Relaxed crystal structures

MnCoNiSn (F-43m), relaxed in PBE:
{"group": "F-43m", "cell": {"a": 6.043}, "sites": [["Sn", "4a", 0, 0, 0], ["Mn", "4b", 0.5, 0.5, 0.5], ["Co", "4c", 0.25, 0.25, 0.25], ["Ni", "4d", 0.75, 0.75, 0.75]]}

CrCoNiGa (F-43m), relaxed in PBE:
{"group": "F-43m", "cell": {"a": 5.78}, "sites": [["Ga", "4a", 0, 0, 0], ["Cr", "4b", 0.5, 0.5, 0.5], ["Co", "4c", 0.25, 0.25, 0.25], ["Ni", "4d", 0.75, 0.75, 0.75]]}

LiMnCoNi (F-43m), relaxed in PBE:
{"group": "F-43m", "cell": {"a": 5.606}, "sites": [["Li", "4a", 0, 0, 0], ["Mn", "4b", 0.5, 0.5, 0.5], ["Co", "4c", 0.25, 0.25, 0.25], ["Ni", "4d", 0.75, 0.75, 0.75]]}
